Relaxed structures: P6/mmm TaB2(10-11) on Pbcn AlTaO4(001)

4 cells of TaB2(10-11) on 1 of AlTaO4(001), with [2-1-1-3] along [100]; the film is strained by −0.5% and −3.7% in the plane and +0.8% along its normal. The learned potential PET-MAD placed the film on the substrate, for up to three pairs of terminations. DFT then relaxed up to 6 Å on each side of the interface, with the rest of the substrate held and the rest of the film rigid, and the same atoms of each slab alone.

The interface (16 Al, 48 B, 64 O and 40 Ta atoms), relaxed in r2SCAN+rVV10:
168
Lattice="4.4625 0 0 0 11.259 0 0 0 44.8" pbc="T T F"
O 1.744 3.396 6.775
O 0.492 9.025 6.775
O 1.119 0.545 6.913
O 1.109 6.174 6.914
Al 2.145 4.87 7.724
Al 0.086 10.501 7.723
Ta 2.061 1.855 7.791
Ta 0.169 7.485 7.791
O 3.493 0.641 8.401
O 3.2 6.27 8.401
O 3.365 3.549 8.566
O 3.328 9.179 8.563
O 1.022 2.076 9.336
O 1.209 4.95 9.308
O 1.209 7.707 9.337
O 1.023 10.581 9.306
Al 4.437 0.712 10.088
Ta 4.416 3.757 10.138
Al 2.254 6.342 10.089
Ta 2.278 9.386 10.136
O 3.459 2.095 10.896
O 3.277 5.021 10.947
O 3.236 7.724 10.895
O 3.417 10.649 10.946
O 1.04 0.651 11.664
O 1.25 3.51 11.697
O 1.191 6.28 11.666
O 0.983 9.14 11.698
Ta 2.231 1.894 12.498
Al 2.231 4.899 12.498
Ta 0 7.524 12.498
Al 0 10.529 12.498
O 3.424 0.643 13.322
O 3.242 3.522 13.298
O 3.27 6.272 13.322
O 3.452 9.151 13.298
O 1.193 4.987 14.048
O 1.039 10.616 14.048
O 1.01 2.108 14.072
O 1.221 7.738 14.072
Al 0 0.73 14.872
Ta 0 3.735 14.872
Al 2.231 6.36 14.872
Ta 2.231 9.365 14.872
O 3.452 2.108 15.672
O 3.27 4.987 15.696
O 3.242 7.738 15.672
O 3.424 10.616 15.696
O 1.039 0.643 16.422
O 1.221 3.522 16.446
O 1.193 6.272 16.422
O 1.01 9.151 16.446
Ta 2.231 1.894 17.246
Al 2.231 4.899 17.246
Ta 0 7.524 17.246
Al 0 10.529 17.246
O 3.242 3.522 18.046
O 3.452 9.151 18.046
O 3.424 0.643 18.07
O 3.27 6.272 18.07
O 1.01 2.108 18.821
O 1.193 4.987 18.797
O 1.221 7.738 18.821
O 1.039 10.616 18.797
Al 0 0.73 19.621
Ta 0 3.735 19.621
Al 2.231 6.36 19.621
Ta 2.231 9.365 19.621
O 3.479 2.118 20.397
O 3.215 7.748 20.43
O 3.273 4.984 20.45
O 3.418 10.618 20.453
O 1.048 0.608 21.162
O 1.242 3.514 21.193
O 1.173 6.275 21.189
O 0.996 9.136 21.208
Ta 2.231 1.856 21.932
Al 2.222 4.913 21.99
Al 4.455 10.478 22.015
Ta 4.448 7.534 22.05
O 3.478 0.676 22.78
O 3.285 3.534 22.795
O 3.234 6.265 22.856
O 3.422 9.156 22.864
O 1.172 2.115 23.527
O 1.192 4.974 23.564
O 1.081 7.723 23.644
O 1.052 10.602 23.588
Al 0.067 0.691 24.26
Ta 4.427 3.707 24.321
Al 2.156 6.327 24.356
Ta 2.272 9.396 24.555
O 3.442 10.77 25.143
O 3.125 4.857 25.168
O 4.098 2.076 25.264
O 2.85 7.696 25.262
B 3.317 4.417 26.674
B 1.187 9.876 26.841
B 2.264 1.478 27.077
B 0.119 7.046 27.069
Ta 0.024 2.295 27.336
B 2.284 3.118 27.337
Ta 3.413 10.719 27.328
B 1.169 0.256 27.379
Ta 2.343 7.874 27.357
Ta 1.158 5.093 27.47
B 0.095 8.68 27.451
B 3.433 5.874 27.591
B 0.153 0.612 29.029
B 1.284 3.425 29.033
B 3.524 9.068 29.026
B 2.415 6.244 29.074
Ta 1.29 9.859 29.32
Ta 2.393 1.409 29.419
Ta 3.523 4.214 29.467
Ta 0.201 7.056 29.463
B 3.54 10.661 29.748
B 0.197 2.203 29.75
B 1.317 5.015 29.769
B 2.446 7.846 29.763
B 1.388 8.238 31.148
B 2.489 11.04 31.131
B 3.614 2.588 31.155
B 0.276 5.408 31.153
Ta 0.288 0.57 31.512
Ta 1.402 3.392 31.537
Ta 2.519 6.211 31.52
Ta 3.638 9.03 31.507
B 2.542 1.376 31.862
B 3.658 4.191 31.862
B 0.311 7.005 31.862
B 1.427 9.82 31.862
B 1.514 1.747 33.255
B 2.63 4.561 33.255
B 3.745 7.376 33.255
B 0.399 10.191 33.255
Ta 3.764 2.539 33.606
Ta 0.417 5.354 33.606
Ta 1.533 8.169 33.606
Ta 2.648 10.984 33.606
B 0.437 0.522 33.951
B 1.553 3.337 33.951
B 2.669 6.152 33.951
B 3.784 8.966 33.951
B 3.837 0.896 35.348
B 0.49 3.711 35.348
B 1.605 6.526 35.348
B 2.721 9.341 35.348
Ta 1.625 1.692 35.679
Ta 2.74 4.507 35.679
Ta 3.856 7.321 35.679
Ta 0.509 10.136 35.679
B 3.85 2.499 36.026
B 0.503 5.314 36.026
B 1.619 8.129 36.026
B 2.734 10.943 36.026
Ta 3.943 0.847 37.67
Ta 0.596 3.662 37.67
Ta 1.712 6.477 37.67
Ta 2.827 9.291 37.67
B 1.724 0.043 37.89
B 2.84 2.858 37.89
B 3.955 5.673 37.89
B 0.608 8.488 37.89
B 1.676 1.677 38.109
B 2.791 4.492 38.109
B 3.907 7.307 38.109
B 0.56 10.121 38.109

The slab of Pbcn AlTaO4(001) alone (16 Al, 64 O and 16 Ta atoms), relaxed in r2SCAN+rVV10:
96
Lattice="4.4625 0 0 0 11.259 0 0 0 32" pbc="T T F"
O 1.744 3.396 6.716
O 0.492 9.025 6.716
O 1.119 0.545 6.854
O 1.109 6.174 6.855
Ta 2.061 1.855 7.732
Al 2.145 4.87 7.665
Ta 0.169 7.485 7.732
Al 0.086 10.501 7.664
O 3.493 0.641 8.342
O 3.2 6.27 8.342
O 3.365 3.549 8.507
O 3.328 9.179 8.504
O 1.209 4.95 9.249
O 1.023 10.581 9.247
O 1.022 2.076 9.278
O 1.209 7.707 9.278
Al 4.437 0.712 10.029
Al 2.254 6.342 10.03
Ta 4.416 3.757 10.079
Ta 2.278 9.386 10.077
O 3.459 2.095 10.837
O 3.236 7.724 10.836
O 3.277 5.021 10.888
O 3.417 10.649 10.887
O 1.04 0.651 11.605
O 1.25 3.51 11.638
O 1.191 6.28 11.607
O 0.983 9.14 11.639
Ta 2.231 1.894 12.439
Al 2.231 4.899 12.439
Ta 0 7.524 12.439
Al 0 10.529 12.439
O 3.242 3.522 13.239
O 3.452 9.151 13.239
O 3.424 0.643 13.263
O 3.27 6.272 13.263
O 1.01 2.108 14.013
O 1.193 4.987 13.989
O 1.221 7.738 14.013
O 1.039 10.616 13.989
Al 0 0.73 14.813
Ta 0 3.735 14.813
Al 2.231 6.36 14.813
Ta 2.231 9.365 14.813
O 3.452 2.108 15.613
O 3.27 4.987 15.637
O 3.242 7.738 15.613
O 3.424 10.616 15.637
O 1.039 0.643 16.363
O 1.221 3.522 16.387
O 1.193 6.272 16.363
O 1.01 9.151 16.387
Ta 2.231 1.894 17.187
Al 2.231 4.899 17.187
Ta 0 7.524 17.187
Al 0 10.529 17.187
O 3.424 0.643 18.012
O 3.242 3.522 17.987
O 3.27 6.272 18.012
O 3.452 9.151 17.987
O 1.193 4.987 18.738
O 1.039 10.616 18.738
O 1.01 2.108 18.762
O 1.221 7.738 18.762
Al 0 0.73 19.562
Ta 0 3.735 19.562
Al 2.231 6.36 19.562
Ta 2.231 9.365 19.562
O 3.478 2.121 20.356
O 3.272 4.983 20.398
O 3.216 7.75 20.356
O 3.422 10.613 20.398
O 1.046 0.607 21.109
O 1.185 6.236 21.109
O 1.225 3.531 21.161
O 1.006 9.161 21.161
Ta 2.185 1.873 21.923
Ta 0.046 7.502 21.923
Al 2.206 4.915 21.971
Al 0.025 10.545 21.971
O 3.257 3.551 22.719
O 3.437 9.181 22.719
O 3.442 0.674 22.751
O 3.252 6.304 22.751
O 1.135 2.086 23.493
O 1.096 7.715 23.493
O 1.255 4.991 23.641
O 0.975 10.62 23.642
Al 4.381 0.759 24.329
Ta 4.292 3.776 24.272
Al 2.312 6.388 24.329
Ta 2.402 9.406 24.272
O 3.341 5.085 25.141
O 3.353 10.714 25.141
O 3.968 2.23 25.274
O 2.725 7.86 25.275

The strained slab of P6/mmm TaB2(10-11) alone (48 B and 24 Ta atoms), relaxed in r2SCAN+rVV10:
72
Lattice="4.4625 0 0 0 11.259 0 0 0 25.6" pbc="T T F"
B 2.435 1.4 7.222
B 3.551 4.215 7.222
B 0.204 7.03 7.221
B 1.32 9.844 7.221
B 1.292 0.214 7.47
B 2.408 3.029 7.476
B 3.523 5.843 7.474
B 0.176 8.658 7.471
Ta 0.186 2.225 7.666
Ta 1.302 5.04 7.666
Ta 2.417 7.855 7.666
Ta 3.533 10.67 7.666
B 0.266 0.577 9.321
B 1.382 3.392 9.32
B 2.497 6.207 9.32
B 3.613 9.022 9.32
Ta 2.493 1.38 9.661
Ta 3.609 4.195 9.661
Ta 0.262 7.01 9.661
Ta 1.377 9.824 9.662
B 0.279 2.179 9.995
B 1.395 4.994 9.995
B 2.51 7.809 9.995
B 3.626 10.624 9.995
B 3.683 2.566 11.385
B 0.336 5.38 11.385
B 1.452 8.195 11.385
B 2.567 11.01 11.385
Ta 0.355 0.546 11.761
Ta 1.471 3.361 11.761
Ta 2.587 6.176 11.761
Ta 3.702 8.991 11.761
B 2.611 1.344 12.105
B 3.727 4.159 12.105
B 0.38 6.974 12.105
B 1.495 9.788 12.105
B 1.583 1.715 13.498
B 2.698 4.53 13.498
B 3.814 7.345 13.498
B 0.467 10.159 13.498
Ta 3.833 2.508 13.85
Ta 0.486 5.322 13.85
Ta 1.601 8.137 13.85
Ta 2.717 10.952 13.85
B 0.506 0.49 14.195
B 1.622 3.305 14.195
B 2.737 6.12 14.195
B 3.853 8.935 14.195
B 3.905 0.865 15.591
B 0.558 3.679 15.591
B 1.674 6.494 15.591
B 2.79 9.309 15.591
Ta 1.693 1.66 15.922
Ta 2.809 4.475 15.922
Ta 3.924 7.29 15.922
Ta 0.578 10.104 15.922
B 3.919 2.467 16.269
B 0.572 5.282 16.269
B 1.687 8.097 16.269
B 2.803 10.912 16.269
Ta 4.011 0.815 17.913
Ta 0.664 3.63 17.913
Ta 1.78 6.445 17.913
Ta 2.896 9.26 17.913
B 1.792 0.012 18.133
B 2.908 2.826 18.133
B 4.024 5.641 18.133
B 0.677 8.456 18.133
B 1.744 1.645 18.352
B 2.86 4.46 18.352
B 3.975 7.275 18.352
B 0.628 10.09 18.352
